Relaxed surfaces of Ti2Mo2C3 (C2/m)

Miller indices refer to the conventional cell with roughly a = 10.1 Å, b = 3.1 Å, c = 5.3 Å, beta = 101.5°. A slab's termination, or an adsorbate's site, needn't be the most stable one. Unless it was free, the lattice is the bulk crystal's, which may come from another functional.

A (31-1) slab (15 C, 10 Mo and 10 Ti atoms), relaxed in r2SCAN:
35
Lattice="6.0877 0 0 2.9348 6.0236 0 0 0 23.4958" pbc="T T F"
C 0.017 0.006 7.319
C 6.023 3.048 7.328
C 2.984 2.968 7.367
Ti 4.574 1.54 7.501
Ti 4.452 4.488 7.509
Mo 1.371 1.584 7.597
Mo 7.665 4.437 7.575
Mo 6.024 3.028 9.496
Ti 0.026 0.01 9.609
C 4.566 1.511 9.58
Ti 3.035 3.017 9.638
C 4.502 4.51 9.575
C 7.583 4.528 9.595
Mo 6.053 6.007 9.657
C 0.034 0.005 11.736
C 3.041 3.024 11.748
Ti 7.577 4.539 11.735
Mo 4.469 4.574 11.665
C 3.112 0.02 11.76
Mo 1.612 1.475 11.831
Ti 4.592 1.509 11.761
Mo 0.028 0.041 13.839
Ti 3.121 0.015 13.886
C 1.58 1.538 13.921
C 4.586 1.521 13.901
Ti 3.046 3.032 13.858
C 7.603 4.537 13.915
Mo 6.145 3.02 14
Mo 4.504 1.612 15.92
Mo 4.711 4.464 15.899
Ti 1.629 1.561 15.986
Ti 7.595 4.508 15.995
C 3.098 3.08 16.129
C 3.13 0.019 16.177
C 6.146 3 16.168

A (101) slab (15 C, 10 Mo and 10 Ti atoms), relaxed in r2SCAN:
35
Lattice="3.0454 0 0 0 12.2614 0 0 0 23.2223" pbc="T T F"
C 1.523 10.777 7.239
C 1.523 4.57 7.298
C 1.523 7.699 7.317
Ti 0 6.227 7.424
Mo 0 3.222 7.492
Ti 0 9.193 7.511
Mo 0 12.105 7.484
C 0 3.127 9.442
C 0 0.057 9.48
Ti 1.523 1.588 9.532
Ti 1.523 4.678 9.515
C 0 6.178 9.491
Mo 1.523 7.622 9.531
Mo 1.523 10.821 9.538
Ti 0 0.092 11.579
C 1.523 1.598 11.585
Mo 0 3.063 11.578
Mo 0 6.32 11.644
C 1.523 7.785 11.637
Ti 0 9.291 11.644
C 1.523 10.822 11.611
Mo 1.523 1.761 13.691
C 0 3.205 13.732
Ti 1.523 4.705 13.707
Ti 1.523 7.795 13.69
C 0 9.326 13.743
Mo 1.523 10.824 13.684
C 0 6.256 13.78
Ti 0 0.19 15.711
Mo 0 6.161 15.731
Mo 0 9.539 15.738
Ti 0 3.156 15.798
C 1.523 1.684 15.905
C 1.523 4.813 15.924
C 1.523 10.867 15.983

A (001) slab (9 C, 6 Mo and 6 Ti atoms), relaxed in r2SCAN:
21
Lattice="3.0454 0 0 1.5227 5.0356 0 0 0 28.7817" pbc="T T F"
Mo 3.045 1.916 7.48
C 1.523 3.214 7.87
Ti 3.045 4.579 8.583
C 3.045 0.991 9.193
Ti 1.523 2.377 9.924
C 3.045 3.764 10.485
Mo 3.045 0.058 11.072
Mo 3.045 3.062 12.517
C 1.523 4.361 13.118
Ti 1.523 0.71 13.753
C 3.045 2.098 14.391
Ti 1.523 3.485 15.029
C 3.045 4.87 15.664
Mo 3.045 1.134 16.265
Mo 3.045 4.138 17.71
C 3.045 0.431 18.297
Ti 1.523 1.819 18.858
C 3.045 3.205 19.589
Ti 1.523 4.653 20.199
C 1.523 0.982 20.911
Mo 3.045 2.28 21.302

A (201) slab (12 C, 8 Mo and 8 Ti atoms), relaxed in r2SCAN:
28
Lattice="3.0454 0 0 1.5227 7.9816 0 0 0 26.8966" pbc="T T F"
Mo 3.045 0.331 7.542
C 3.045 6.992 7.625
Ti 1.523 5.587 8.29
C 3.045 4.131 8.487
Ti 1.523 2.754 8.964
C 3.045 1.199 9.363
Mo 3.045 7.773 9.811
Mo 3.045 4.668 10.642
C 1.523 3.26 10.988
Ti 3.045 1.794 11.375
C 1.523 0.317 11.819
Ti 1.523 6.821 12.241
C 3.045 5.344 12.65
Mo 1.523 3.951 13.047
Mo 1.523 0.8 13.85
C 1.523 7.389 14.246
Ti 3.045 5.912 14.655
C 1.523 4.434 15.078
Ti 3.045 2.957 15.521
C 1.523 1.492 15.908
Mo 3.045 0.083 16.254
Mo 1.523 4.96 17.086
C 3.045 3.552 17.534
Ti 1.523 1.998 17.932
C 3.045 0.62 18.409
Ti 3.045 7.146 18.607
C 1.523 5.741 19.271
Mo 3.045 4.42 19.354
